Relaxed structures: amorphous SiO2/HfO2 with an oxide layer of 75% Te and 25% Mo

Each slab has the added oxide between SiO2 below and HfO2 above. Learned potentials melted, quenched and relaxed it. DFT then relaxed only its middle, for up to 12 steps.

A slab (Hf24Mo2O114Si24Te6), relaxed in r2SCAN:
170
Lattice="10.5 0 0 0 10.5 0 0 0 30" pbc="T T F"
O 7.008 1.477 5.231
O 7.602 4.289 5.264
O 7.91 9.407 5.317
O 3.692 1.853 5.432
O 3.615 4.779 5.532
O 8.846 6.849 5.49
O 2.352 7.379 5.607
O 5.194 10.15 5.635
O 0.074 8.82 5.84
O 2.514 9.981 5.934
Si 6.789 10.482 5.876
Si 7.038 2.917 6.001
Si 9.007 8.393 6.043
Si 7.943 5.652 6.137
Si 3.836 0.393 6.185
Si 3.943 3.288 6.186
Si 1.629 8.667 6.328
Si 2.973 6.073 6.354
O 6.534 6.389 6.449
O 5.534 3.272 6.542
O 1.665 5.462 7.106
O 8.116 2.613 7.167
O 2.869 3.189 7.416
O 4.109 6.675 7.36
O 8.678 5.124 7.501
O 6.96 10.434 7.497
O 8.649 8.45 7.641
O 0.127 3.354 7.719
O 3.984 0.674 7.791
Si 5.672 6.67 7.78
Si 1.584 4.051 7.884
Si 9.042 3.619 8.015
O 1.655 8.47 7.954
Si 7.398 9.168 8.417
O 6.181 8.06 8.476
O 5.913 5.393 8.748
Si 3.53 0.729 9.341
O 8.345 3.858 9.468
O 1.739 4.192 9.51
Si 1.947 8.655 9.528
O 2.252 1.659 9.722
O 3.135 9.72 9.743
Si 7.181 5.005 9.77
O 7.785 9.127 10.007
O 2.554 7.263 10.12
O 4.795 1.28 10.174
O 7.902 6.404 10.22
O 0.572 9.203 10.226
Si 1.586 2.907 10.504
O 0.014 2.6 10.736
O 6.387 4.234 10.911
Si 7.922 7.817 11.026
O 3.872 5.069 11.202
Si 3.036 6.447 11.431
Si 10.36 9.392 11.692
Si 5.015 1.258 11.789
O 9.377 8.037 11.789
O 9.238 0.06 11.941
Si 5.157 4.325 11.917
O 6.478 0.573 11.961
O 2.188 3.171 12.008
O 8.259 2.468 12.091
Si 9.73 3.104 12.077
O 6.731 7.716 12.143
O 9.8 4.702 12.249
O 1.622 6.163 12.179
O 3.669 0.429 12.286
O 4.088 7.376 12.295
O 4.93 2.782 12.381
Si 7.968 0.929 12.517
O 1.131 9.537 12.71
O 5.664 5.382 13.049
Si 5.534 7 13.003
O 10.48 2.381 13.374
Te 0.235 6.059 13.447
Te 2.949 9.745 13.625
Te 1.724 2.914 13.893
O 7.868 0.879 14.132
O 5.091 0.109 14.432
O 1.089 4.665 14.386
O 1.397 7.388 14.547
O 5.471 7.509 14.529
O 2.248 0.639 14.623
O 3.819 4.077 14.698
O 7.596 9.055 15.206
Te 6.616 0.222 15.458
Te 6.657 7.612 16.108
Mo 1.137 7.789 16.342
O 2.493 9.124 16.293
Mo 3.873 4.42 16.4
O 10.343 8.967 16.52
O 2.729 5.675 16.569
O 0.132 6.262 16.601
O 1.018 2.102 16.652
O 5.527 9.013 16.694
Hf 2.429 0.735 16.751
O 3.884 2.373 16.809
O 5.428 5.252 16.787
O 1.237 0.271 18.349
O 6.485 7.308 18.329
O 1.399 7.647 18.275
O 3.712 0.332 18.423
O 9.264 4.072 18.377
O 8.009 9.308 18.443
O 6.15 0.626 18.535
O 9.344 0.759 18.503
Hf 0.113 2.388 18.54
O 1.293 4.102 18.472
O 3.893 4.146 18.542
Hf 4.901 2.216 18.667
Hf 0.033 5.715 18.667
O 4.061 7.418 18.726
O 9.4 7.393 18.671
Hf 10.243 9.29 18.689
Hf 5.202 9.154 18.822
Hf 5.301 5.692 18.996
O 6.38 3.523 19.069
Te 7.802 0.245 19.731
Hf 7.876 7.556 19.987
Hf 2.437 0.354 20.109
O 1.487 2.201 20.073
Hf 2.517 4.07 20.087
Hf 8.092 4.057 20.077
Hf 2.557 7.543 20.085
O 1.437 5.85 20.22
O 6.779 5.793 20.296
O 1.283 9.181 20.276
O 4.01 2.217 20.439
O 6.488 9.11 20.365
O 9.279 2.489 20.487
O 9.292 5.7 20.482
O 3.871 9.301 20.487
O 9.191 9.307 20.542
O 3.966 5.686 20.565
O 2.814 0.52 22.195
O 8.064 0.503 22.195
O 2.815 4.014 22.189
O 8.064 4.003 22.189
O 2.814 7.522 22.192
O 8.064 7.506 22.193
O 0.093 0.513 22.391
O 5.344 0.511 22.388
O 0.093 4.011 22.391
O 5.343 4.011 22.385
O 0.091 7.515 22.392
O 5.343 7.514 22.387
Hf 4.228 2.261 22.674
Hf 9.479 2.26 22.676
Hf 4.231 5.762 22.67
Hf 9.481 5.76 22.676
Hf 4.227 9.263 22.677
Hf 9.477 9.263 22.679
Hf 1.564 0.516 23.782
Hf 6.813 0.506 23.779
Hf 1.569 4.013 23.777
Hf 6.816 4.006 23.775
Hf 1.566 7.516 23.779
Hf 6.814 7.506 23.778
O 8.108 2.254 24.148
O 2.865 5.766 24.143
O 8.113 5.75 24.148
O 0.418 2.265 24.207
O 2.862 2.269 24.151
O 5.667 2.259 24.202
O 0.424 5.765 24.202
O 5.671 5.759 24.199
O 0.417 9.268 24.208
O 2.859 9.267 24.152
O 5.666 9.259 24.205
O 8.108 9.251 24.153

A slab (Hf24Mo2O114Si24Te6), relaxed in r2SCAN:
170
Lattice="10.5 0 0 0 10.5 0 0 0 30" pbc="T T F"
O 9.705 2.914 5.134
O 0.666 5.363 5.052
O 2.442 7.147 5.422
O 4.953 0.424 5.493
O 10.183 0.298 5.561
O 7.594 1.298 5.572
O 0.193 8.203 5.658
O 2.316 9.972 5.659
Si 9.18 1.547 5.911
Si 10.303 4.247 5.868
O 4.221 5.457 5.9
Si 0.956 6.766 5.875
O 5.508 2.968 6.028
O 4.506 8.368 6.12
Si 0.749 9.684 6.124
Si 6.073 1.426 6.175
O 6.653 5.391 6.165
Si 3.874 9.891 6.195
O 9.153 5.271 6.326
Si 3.725 6.947 6.358
Si 5.353 4.503 6.545
O 0.578 3.699 7.189
Si 7.882 5.614 7.171
O 9.308 1.839 7.509
O 0.909 6.389 7.475
O 6.154 0.969 7.74
O 7.91 7.113 7.821
O 0.769 9.697 7.758
O 3.804 10.355 7.76
O 3.369 6.848 7.954
O 5.13 4.514 8.166
Si 10.492 2.656 8.284
O 7.689 4.542 8.392
Si 4.909 0.551 8.709
O 1.204 1.643 8.662
Si 2.011 6.292 8.66
Si 1.137 0.072 9.076
O 4.506 2.022 9.299
O 1.984 4.854 9.346
Si 8.027 7.057 9.481
O 9.87 3.248 9.625
Si 5.008 3.568 9.559
O 1.621 7.385 9.809
O 5.378 10.029 9.841
O 9.081 5.899 9.919
O 2.489 10.218 9.946
Si 7.642 4.801 10.026
O 6.757 6.224 10.144
O 10.47 10.45 10.23
O 6.444 3.652 10.326
O 8.136 8.449 10.312
O 3.877 3.981 10.72
Si 2.39 4.568 10.894
Si 10.047 3.341 11.211
Si 1.697 7.309 11.409
Si 5.521 9.885 11.433
O 1.08 3.798 11.536
O 8.604 4.145 11.567
Si 2.707 10.125 11.558
Si 0.048 0.478 11.766
O 2.465 5.935 11.79
O 5.798 8.288 11.807
Si 7.415 8.642 11.762
O 9.854 1.914 11.949
O 7.053 10.272 11.91
O 0.21 7.371 12.047
O 2.489 8.583 12.022
O 4.192 0.038 12.076
O 1.612 0.606 12.224
O 9.89 9.876 12.738
O 6.228 5.204 12.894
O 8.28 7.933 12.953
Si 9.873 8.29 13.059
Mo 7.809 3.989 13.483
O 7.451 2.358 13.569
O 9.355 4.222 14.131
O 10.476 8.059 14.547
Te 5.598 5.798 14.557
O 4.122 4.615 14.846
O 2.399 9.749 15.073
O 6.952 4.653 15.2
O 2.657 6.907 15.48
Mo 1.574 8.33 15.547
Te 4.156 1.377 16.066
O 5.942 1.929 16.274
O 8.491 2.386 16.405
Te 2.849 4.802 16.386
Te 9.14 0.608 16.526
O 3.323 2.921 16.805
O 0.919 8.54 17.12
Te 9.297 6.878 17.297
O 3.948 0.305 17.516
O 4.062 5.528 17.528
O 7.731 0.054 17.6
O 0.224 5.7 17.563
O 0.095 0.867 17.654
Te 7.024 2.882 17.698
O 7.749 5.903 17.682
O 5.892 1.865 19.043
O 8.4 2.299 19.015
O 9.45 7.355 19.127
O 2.297 1.668 19.417
O 2.216 4.416 19.418
O 2.281 6.911 19.439
O 5.674 6.974 19.435
O 5.777 4.452 19.508
O 2.296 9.653 19.457
O 5.752 9.807 19.55
Hf 0.677 0.412 19.58
Hf 3.95 0.418 19.633
Hf 7.448 0.441 19.745
O 9.215 4.761 19.694
Hf 0.592 5.711 19.749
Hf 3.987 5.764 19.726
Hf 7.352 5.767 19.75
O 9.278 10.028 19.662
O 0.254 1.972 20.804
Hf 2.23 3.062 20.9
Hf 9.124 3.181 20.942
Hf 5.743 3.065 20.998
Hf 2.261 8.286 20.974
Hf 5.725 8.343 20.969
Hf 9.294 8.474 20.987
O 4.106 1.896 21.061
O 7.601 7.239 21.076
O 0.433 7.178 21.171
O 7.441 1.883 21.252
O 3.999 7.164 21.258
O 0.559 4.413 21.419
O 3.958 4.431 21.376
O 7.415 4.469 21.446
O 0.575 9.718 21.401
O 3.976 9.692 21.389
O 7.484 9.692 21.441
O 2.236 3.303 23.094
O 5.739 3.3 23.089
O 9.237 3.304 23.089
O 2.244 8.553 23.076
O 5.739 8.552 23.087
O 9.238 8.554 23.08
O 2.242 0.583 23.273
O 5.743 0.579 23.285
O 9.24 0.582 23.28
O 2.244 5.828 23.278
O 5.741 5.828 23.279
O 9.242 5.831 23.277
Hf 0.49 4.716 23.573
Hf 3.992 4.713 23.573
Hf 7.491 4.714 23.568
Hf 0.491 9.969 23.559
Hf 3.991 9.965 23.565
Hf 7.492 9.966 23.57
Hf 2.24 2.048 24.674
Hf 5.742 2.051 24.674
Hf 9.241 2.053 24.673
Hf 2.244 7.305 24.662
Hf 5.743 7.299 24.669
Hf 9.242 7.304 24.665
O 3.991 3.345 25.049
O 7.489 3.345 25.043
O 0.492 8.6 25.029
O 3.986 8.597 25.04
O 7.494 8.594 25.042
O 0.493 0.905 25.09
O 3.987 0.902 25.093
O 7.494 0.903 25.101
O 0.484 3.349 25.05
O 0.493 6.159 25.092
O 3.994 6.154 25.094
O 7.492 6.153 25.093

A slab (Hf24Mo2O114Si24Te6), relaxed in r2SCAN:
170
Lattice="10.5 0 0 0 10.5 0 0 0 31" pbc="T T F"
O 9.567 7.525 5.493
O 6.724 8.22 5.472
O 1.742 6.793 5.949
O 4.538 7.1 5.993
Si 8.147 7.855 6.261
Si 5.357 8.448 6.41
Si 0.199 6.823 6.471
O 7.968 3.675 6.642
O 10.166 5.298 6.721
Si 3.17 6.574 6.721
O 4.016 9.436 6.752
O 6.979 1.038 6.934
O 5.403 3.307 6.922
O 3.407 5.007 6.973
O 8.493 9.266 7.043
O 7.877 6.436 7.106
Si 6.842 2.643 7.269
Si 8.683 5.002 7.327
O 6.141 8.973 7.767
Si 7.304 10.127 7.755
Si 4.506 4.257 7.888
O 0.11 7.643 7.873
O 3.148 7.397 8.126
Si 3.329 9.028 8.2
O 1.824 9.548 8.45
O 5.345 5.358 8.802
O 6.963 2.756 8.879
O 3.683 3.305 8.899
O 8.854 4.557 8.9
Si 0.592 8.653 9.037
O 7.638 0.006 9.281
O 9.391 1.949 9.527
O 4.172 9.455 9.516
O 10.077 9.801 9.52
Si 8.351 3.209 9.64
Si 9.046 0.399 10.032
O 0.714 7.694 10.333
Si 5.152 5.777 10.359
Si 3.476 3.402 10.536
O 4.169 7.036 10.616
O 8.471 7.951 10.612
O 1.98 3.912 10.932
O 6.588 6.202 10.942
Si 4.42 8.618 10.862
O 4.545 4.496 11.104
O 8.224 3.598 11.197
Si 9.898 7.426 11.246
O 5.974 8.784 11.292
Si 7.117 7.649 11.444
O 3.785 2.099 11.485
O 9.699 5.861 11.457
O 9.09 0.218 11.666
O 3.365 9.124 11.949
Si 9.098 4.548 12.178
Si 1.514 4.204 12.489
O 10.056 8.294 12.592
O 10.441 3.807 12.689
O 1.036 10.363 12.655
Si 9.977 9.908 12.801
O 1.902 5.726 12.884
O 7.447 7.522 13.022
Si 3.546 2.127 13.117
Si 2.473 9.778 13.115
O 2.289 3.102 13.406
O 8.11 4.981 13.373
O 3.285 0.597 13.627
O 4.763 2.72 13.983
O 2.298 8.592 14.241
O 9.396 10.135 14.285
Te 2.829 6.69 14.431
Mo 7.671 6.424 14.538
O 7.066 2.87 15.009
O 6.059 6.476 15.115
Si 5.476 2.922 15.438
O 1.348 6.177 15.396
O 8.715 7.578 15.412
O 6.705 9.716 15.388
O 8.36 5.202 15.895
Mo 8.331 9.89 15.871
Te 8.59 3.179 16.088
O 5.133 4.269 16.226
Te 4.195 10.462 16.299
O 5.107 1.637 16.381
O 8.454 1.049 16.452
O 3.529 6.949 16.51
O 2.486 0.779 16.643
O 0.015 5.019 17.383
Hf 5.137 5.915 17.424
O 8.524 8.97 17.365
Hf 1.698 6.238 17.459
Hf 8.939 6.564 17.545
O 7.663 3.38 17.65
O 6.962 6.66 17.69
O 0.291 7.612 17.809
O 0.831 2.487 17.869
O 4.679 9.854 17.932
Si 1.517 1.026 17.956
O 0.408 10.364 18.064
O 3.282 4.985 18.183
Hf 0.161 3.926 19.156
O 4.771 7.113 19.239
O 2.424 0.828 19.3
O 5.687 4.785 19.309
O 8.85 5.172 19.322
O 5.896 2.013 19.395
O 1.292 5.707 19.431
O 8.855 7.682 19.446
Hf 0.061 9.001 19.444
Te 3.655 3.603 19.581
O 9.177 2.598 19.689
Hf 7.288 3.43 19.699
O 2.099 8.248 19.677
Te 7.256 8.885 19.727
O 8.763 10.08 19.916
Te 3.878 8.805 20.044
O 1.849 3.278 20.163
Hf 5.435 6.081 20.931
Hf 5.537 1.173 21.123
O 3.675 4.902 21.13
Hf 8.968 6.217 21.061
Hf 1.736 6.499 21.145
O 7.061 7.409 21.05
Hf 9.211 1.237 21.172
Hf 1.97 1.352 21.202
O 0.072 7.576 21.232
O 0.414 10.281 21.154
O 6.683 9.919 21.33
O 3.864 2.275 21.375
O 7.184 4.845 21.442
O 7.307 2.133 21.456
O 0.086 4.991 21.504
O 3.75 7.458 21.472
O 3.582 10.186 21.539
O 0.251 2.216 21.772
O 1.906 0.668 23.174
O 5.417 0.67 23.171
O 8.911 0.675 23.171
O 1.914 5.918 23.166
O 5.409 5.92 23.168
O 8.91 5.923 23.166
O 1.912 3.389 23.362
O 5.41 3.391 23.358
O 8.911 3.396 23.366
O 1.909 8.641 23.363
O 5.41 8.642 23.367
O 8.91 8.646 23.362
Hf 0.162 4.507 23.649
Hf 3.661 4.507 23.649
Hf 7.16 4.509 23.648
Hf 0.16 9.761 23.655
Hf 3.66 9.755 23.654
Hf 7.16 9.761 23.656
Hf 1.91 1.922 24.757
Hf 5.411 1.923 24.753
Hf 8.91 1.923 24.757
Hf 1.909 7.168 24.752
Hf 5.409 7.17 24.755
Hf 8.909 7.173 24.75
O 0.158 0.627 25.132
O 3.662 0.626 25.123
O 7.164 0.628 25.131
O 0.162 5.877 25.12
O 3.66 5.874 25.124
O 7.159 5.877 25.123
O 0.161 3.07 25.18
O 3.661 3.068 25.179
O 7.158 3.071 25.178
O 0.158 8.318 25.179
O 3.657 8.317 25.182
O 7.16 8.319 25.181

A slab (Hf24Mo2O114Si24Te6), relaxed in r2SCAN:
170
Lattice="10.5 0 0 0 10.5 0 0 0 30" pbc="T T F"
O 8.241 4.316 5.007
O 5.349 4.508 5.14
O 0.232 5.026 5.127
O 10.277 2.437 5.529
O 2.716 5.594 5.54
O 0.695 7.567 5.597
Si 9.689 3.949 5.713
Si 6.854 4.629 5.822
O 0.072 10.287 5.775
Si 1.188 6.043 5.944
O 8.18 1.117 5.969
O 2.595 9.152 5.956
Si 3.985 4.705 6.066
O 5.634 1.477 6.189
Si 9.772 1.103 6.327
O 3.477 3.138 6.304
O 6.851 6.189 6.332
Si 0.996 9.025 6.263
O 5.046 8.304 6.768
Si 7.044 1.832 6.884
Si 4.295 1.884 7.001
O 6.988 3.467 6.973
Si 3.743 9.258 7.105
O 3.729 0.395 7.319
O 9.613 4.097 7.34
O 4.532 5.652 7.316
Si 5.669 6.847 7.271
O 0.929 5.877 7.555
O 0.747 9.041 7.874
O 9.845 1.242 7.979
O 7.288 1.22 8.38
O 4.702 2.615 8.386
Si 10.188 5.199 8.378
O 3.22 8.6 8.498
O 8.946 6.193 8.663
O 6.398 7.083 8.696
Si 8.724 1.251 9.157
Si 1.759 8.871 9.196
O 2.701 3.808 9.458
Si 7.714 6.705 9.535
O 0.122 4.513 9.72
Si 3.983 2.865 9.799
O 1.607 10.21 10.138
O 8.924 10.465 10.113
O 8.83 2.481 10.188
O 1.637 7.565 10.173
O 8.262 8.038 10.2
Si 1.412 3.907 10.423
O 3.473 1.477 10.481
O 7.306 5.669 10.691
O 1.083 2.383 10.855
O 4.881 3.641 10.882
Si 2.006 1.025 11.026
Si 8.189 9.385 11.018
O 6.633 9.777 11.328
O 1.716 5.104 11.506
Si 1.433 6.769 11.583
Si 8.494 2.598 11.78
O 6.894 2.342 11.907
O 10.367 7.06 11.867
O 8.777 4.136 12.23
Si 7.65 5.294 12.224
Si 5.648 3.303 12.267
O 8.848 9.068 12.491
O 1.886 0.761 12.617
O 9.259 1.537 12.719
O 6.267 4.707 12.855
O 2.349 7.038 12.878
Si 9.379 7.594 13.007
O 4.388 10.177 12.955
O 8.092 6.598 13.07
Te 5.98 9.271 13.066
O 4.73 2.638 13.392
O 1.701 3.212 13.746
O 6.701 0.285 13.928
Si 1.701 1.631 13.995
Te 2.215 5.171 13.96
O 0.372 5.454 13.968
O 9.967 7.83 14.497
Te 9.024 0.842 14.593
Hf 4.767 1.033 14.58
O 0.406 1.113 14.835
O 2.857 1.192 15.063
O 8.601 2.628 15.168
O 4.986 9.603 15.601
Mo 0.094 6.525 15.741
O 1.898 5.916 15.818
O 5.795 2.03 15.999
O 7.582 8.723 16.109
Te 6.442 3.765 16.176
O 9.414 5.415 16.218
O 9.094 0.793 16.819
Mo 6.129 9.093 16.905
Te 9.416 2.598 17.185
O 0.26 7.597 17.165
Te 2.13 10.328 17.256
O 5.162 4.26 17.417
O 7.671 3.345 17.575
O 3.808 0.329 17.763
O 5.572 7.603 17.752
O 1.104 1.251 17.983
O 6.425 10.356 18.126
O 1.551 9.379 18.914
O 8.884 6.269 19.125
O 9.246 2.015 19.174
O 1.087 5.8 19.241
Hf 0.006 7.376 19.28
O 3.701 2.326 19.353
Hf 4.866 4.031 19.436
O 3.721 5.762 19.363
O 9.347 9.283 19.379
Hf 10.481 0.398 19.545
Hf 5.055 0.695 19.571
Hf 5.076 7.247 19.738
O 4.312 9.189 19.666
O 6.236 2.549 19.854
O 6.204 5.424 20.036
O 6.752 0.297 20.747
O 6.754 7.774 20.693
Hf 7.946 2.179 20.817
Hf 2.272 5.717 20.814
Hf 8.001 5.898 20.79
O 1.446 0.575 20.882
O 1.385 7.694 20.895
Hf 2.687 9.243 20.879
Hf 8.028 9.259 20.938
Hf 2.521 2.379 20.999
O 1.359 3.904 21.038
O 3.97 0.582 21.348
O 9.261 0.568 21.33
O 8.669 4.006 21.268
O 3.947 3.998 21.352
O 3.872 7.449 21.395
O 9.242 7.517 21.388
O 2.754 2.278 23.013
O 8.004 2.272 23.014
O 2.753 5.773 23.013
O 8.003 5.775 23.013
O 2.752 9.272 23.012
O 8.002 9.274 23.014
O 0.034 2.273 23.209
O 5.282 2.273 23.211
O 0.032 5.769 23.21
O 5.282 5.775 23.208
O 0.03 9.271 23.21
O 5.283 9.274 23.21
Hf 4.17 0.522 23.494
Hf 9.419 0.523 23.496
Hf 4.168 4.024 23.496
Hf 9.419 4.02 23.496
Hf 4.168 7.524 23.495
Hf 9.418 7.52 23.495
Hf 1.506 2.272 24.599
Hf 6.756 2.272 24.6
Hf 1.506 5.77 24.599
Hf 6.754 5.773 24.598
Hf 1.505 9.271 24.597
Hf 6.756 9.273 24.6
O 0.361 0.523 25.022
O 2.803 0.524 24.965
O 5.61 0.522 25.025
O 8.053 0.526 24.971
O 0.359 4.021 25.026
O 2.802 4.026 24.971
O 5.609 4.024 25.023
O 8.05 4.024 24.968
O 0.361 7.521 25.02
O 2.803 7.522 24.97
O 5.611 7.525 25.022
O 8.054 7.523 24.971

A slab (Hf24Mo2O114Si24Te6), relaxed in r2SCAN:
170
Lattice="10.5 0 0 0 10.5 0 0 0 30" pbc="T T F"
O 6.974 1.133 5.039
O 4.211 0.313 5.22
O 9.504 0.503 5.229
O 8.792 3.213 5.229
O 1.548 0.157 5.263
Si 8.408 1.641 5.628
O 10.424 8.464 5.757
Si 5.689 0.572 5.89
Si 2.854 0.858 5.935
O 9.564 5.928 5.877
Si 0.152 10.073 5.923
O 3.076 2.492 6.01
Si 8.686 4.574 6.174
O 7.142 5.053 6.156
O 6.045 9.573 6.384
Si 9.586 7.378 6.654
O 4.683 4.481 6.773
O 8.088 7.968 6.753
O 5.433 1.809 6.926
Si 4.251 2.934 7.072
Si 5.97 5.375 7.22
O 8.391 1.663 7.263
O 5.741 6.997 7.299
Si 6.633 8.383 7.297
O 2.651 0.529 7.546
O 0.504 2.255 7.601
O 0.215 10.229 7.558
O 9.149 4.119 7.668
Si 9.465 2.589 8.064
Si 1.196 0.878 8.18
O 10.138 7.206 8.188
O 3.826 2.789 8.612
O 6.43 4.784 8.655
O 6.766 9.087 8.739
O 6.286 1.51 9.391
O 4.49 0.05 9.605
Si 4.647 1.722 9.616
Si 9.562 6.611 9.602
Si 6.149 10.341 9.617
O 9.603 2.569 9.671
O 1.301 0.705 9.762
O 10.177 5.157 9.781
O 7.954 6.614 9.784
Si 6.693 5.505 10.134
O 1.599 3.636 10.283
Si 10.46 3.739 10.431
O 5.319 5.959 10.733
O 10.296 7.45 10.833
O 2.176 6.346 10.924
O 4.273 2.268 11.126
O 7.494 4.424 11.084
O 6.817 10.176 11.088
O 9.75 10.183 11.133
Si 0.842 0.006 11.155
Te 2.913 4.624 11.3
O 1.699 9.104 11.339
Si 1.267 7.55 11.575
O 9.887 3.664 11.934
O 7.816 2.037 12.051
Si 8.272 3.576 12.182
O 1.169 1.148 12.26
Te 8.843 8.861 12.33
Si 7.069 0.669 12.371
Si 4.606 2.163 12.752
O 1.953 3.779 12.813
O 5.652 0.995 13.044
O 1.257 7.15 13.132
O 5.126 3.633 13.154
Si 1.778 2.204 13.313
O 8.648 6.792 13.292
O 7.933 10.241 13.367
O 10.268 9.153 13.478
O 3.304 1.732 13.587
O 8.105 4.027 13.739
O 6.193 5.927 14.059
Si 5.109 4.736 14.394
O 3.648 5.344 14.486
Te 7.997 5.735 14.629
O 0.934 2.161 14.703
Mo 0.949 8.114 14.783
O 1.325 9.855 15.389
O 2.31 7.24 15.496
O 10.161 7.42 15.607
O 5.694 4.008 15.726
Te 0.167 0.822 15.912
Te 2.092 5.128 15.9
O 6.798 8.865 16.061
Te 6.18 0.535 16.482
O 3.323 3.986 16.794
Si 4.897 3.64 17.132
O 4.99 2.018 17.279
O 7.795 0.84 17.362
O 1.13 1.236 17.355
O 1.318 5.772 17.426
O 7.763 6.62 17.43
O 4.958 7.135 17.515
Mo 6.523 7.933 17.564
O 5.138 10.072 17.691
O 5.476 4.41 18.394
O 7.137 9.079 18.873
O 9.918 4.779 19.216
O 2.754 10.049 19.238
O 9.941 10.019 19.207
O 9.802 2.01 19.317
O 2.828 2.062 19.303
O 2.857 7.269 19.339
O 9.975 7.305 19.291
Hf 4.411 0.775 19.36
O 2.841 4.778 19.369
Hf 8.237 0.678 19.535
O 6.36 1.597 19.502
Hf 4.476 5.974 19.544
Hf 8.37 6.082 19.451
Hf 1.099 0.741 19.595
Hf 1.149 5.939 19.581
O 6.393 6.83 19.557
O 7.861 4.429 20.569
O 4.837 9.695 20.615
Hf 6.307 3.142 20.845
Hf 2.852 3.383 20.832
Hf 9.813 3.387 20.766
Hf 2.888 8.645 20.77
Hf 9.93 8.66 20.804
Hf 6.446 8.463 20.851
O 4.751 4.471 20.959
O 8.091 9.773 21.038
O 1.065 4.497 21.073
O 1.13 9.788 21.087
O 4.523 1.918 21.246
O 1.087 1.986 21.238
O 8.248 7.185 21.233
O 8.155 1.983 21.281
O 1.137 7.247 21.255
O 4.587 7.238 21.275
O 2.868 3.114 22.928
O 6.379 3.112 22.931
O 9.876 3.114 22.931
O 2.871 8.362 22.923
O 6.38 8.362 22.925
O 9.874 8.363 22.924
O 2.87 0.585 23.123
O 6.376 0.584 23.12
O 9.872 0.586 23.126
O 2.874 5.834 23.124
O 6.372 5.832 23.12
O 9.871 5.833 23.124
Hf 1.121 1.701 23.415
Hf 4.623 1.699 23.407
Hf 8.124 1.703 23.413
Hf 1.121 6.948 23.405
Hf 4.624 6.949 23.408
Hf 8.123 6.95 23.406
Hf 2.871 4.362 24.515
Hf 6.372 4.365 24.514
Hf 9.872 4.363 24.517
Hf 2.871 9.61 24.51
Hf 6.375 9.613 24.51
Hf 9.872 9.61 24.511
O 1.121 0.256 24.941
O 4.623 0.258 24.933
O 8.122 0.26 24.94
O 1.124 3.067 24.891
O 4.619 3.067 24.879
O 8.127 3.068 24.889
O 1.121 5.51 24.938
O 4.624 5.51 24.941
O 8.118 5.511 24.938
O 1.125 8.313 24.88
O 4.624 8.317 24.879
O 8.126 8.316 24.881
